Relaxed crystal structures

Mg2Ge3O8 (C2/m), relaxed in HSEsol:
{"group": "C2/m", "cell": {"a": 9.876, "b": 5.648, "c": 4.84, "beta": 103.43}, "sites": [["Mg", "4i", 0.2867, 0, 0.8901], ["Ge", "2a", 0, 0, 0], ["Ge", "4h", 0, 0.2602, 0.5], ["O", "4i", 0.0997, 0, 0.3766], ["O", "4i", 0.3948, 0, 0.5964], ["O", "8j", 0.1129, 0.2258, 0.8724]]}
